Relaxed surfaces of SrSc7As4S4 (Cmmm)

Miller indices refer to the conventional cell with roughly a = 7.7 Å, b = 21.8 Å, c = 3.8 Å. A slab's termination, or an adsorbate's site, needn't be the most stable one. Unless it was free, the lattice is the bulk crystal's, which may come from another functional.

A (010) slab with S2ScSr beyond the crystal's formula (As4S6Sc8Sr2), relaxed in r2SCAN:
20
Lattice="3.8382 0 0 0 7.7224 0 0 0 26.3089" pbc="T T F"
Sr 0 0 7.597
S 1.919 2.132 7.674
S 1.919 5.591 7.674
Sc 0 3.861 8.002
S 0 0 10.444
Sc 1.919 1.937 10.496
As 0 3.861 10.529
Sc 1.919 5.786 10.496
Sc 0 0 13.104
As 1.919 1.931 13.154
Sc 0 3.861 13.205
As 1.919 5.792 13.154
As 0 0 15.78
Sc 1.919 1.925 15.812
Sc 1.919 5.798 15.812
S 0 3.861 15.865
Sc 0 0 18.306
S 1.919 1.729 18.635
S 1.919 5.993 18.635
Sr 0 3.861 18.712

A (010) slab with S4Sc2 beyond the crystal's formula (As8S12Sc16Sr2), relaxed in r2SCAN:
38
Lattice="7.6763 0 0 0 7.7224 0 0 0 26.3089" pbc="T T F"
Sr 0 0 7.475
S 1.913 2.141 7.795
S 5.763 2.141 7.795
S 1.913 5.581 7.795
S 5.763 5.581 7.795
Sc 0 3.861 8.026
Sc 3.838 3.861 7.987
S 0 0 10.417
S 3.838 0 10.44
Sc 1.942 1.906 10.434
Sc 5.734 1.906 10.434
Sc 1.942 5.817 10.434
Sc 5.734 5.817 10.434
As 3.838 3.861 10.534
As 0 3.861 10.564
Sc 0 0 13.094
Sc 3.838 0 13.074
As 1.919 1.931 13.154
As 5.757 1.931 13.154
Sc 0 3.861 13.235
Sc 3.838 3.861 13.215
As 1.919 5.792 13.154
As 5.757 5.792 13.154
As 3.838 0 15.745
As 0 0 15.775
Sc 1.896 1.956 15.875
Sc 5.781 1.956 15.875
S 0 3.861 15.869
S 3.838 3.861 15.892
Sc 1.896 5.767 15.875
Sc 5.781 5.767 15.875
Sc 0 0 18.322
Sc 3.838 0 18.283
S 1.925 1.72 18.514
S 5.752 1.72 18.514
S 1.925 6.003 18.514
S 5.752 6.003 18.514
Sr 3.838 3.861 18.834

A (010) slab with As4S2Sc6 beyond the crystal's formula (As8S6Sc13Sr), relaxed in r2SCAN:
28
Lattice="3.8382 0 0 0 7.7224 0 0 0 31.8114" pbc="T T F"
As 0 0 7.575
S 0 3.861 7.726
Sc 1.919 1.91 7.901
Sc 1.919 5.813 7.901
Sc 0 0 10.419
As 1.919 1.931 10.482
Sc 0 3.861 10.45
As 1.919 5.792 10.482
S 0 0 13.064
Sc 1.919 1.96 13.145
Sc 1.919 5.762 13.145
As 0 3.861 13.194
Sr 0 0 15.906
S 1.919 2.094 15.906
Sc 0 3.861 15.906
S 1.919 5.628 15.906
As 0 3.861 18.618
S 0 0 18.747
Sc 1.919 1.96 18.666
Sc 1.919 5.762 18.666
As 1.919 1.931 21.329
As 1.919 5.792 21.329
Sc 0 0 21.392
Sc 0 3.861 21.361
Sc 1.919 1.91 23.91
Sc 1.919 5.813 23.91
S 0 3.861 24.086
As 0 0 24.236
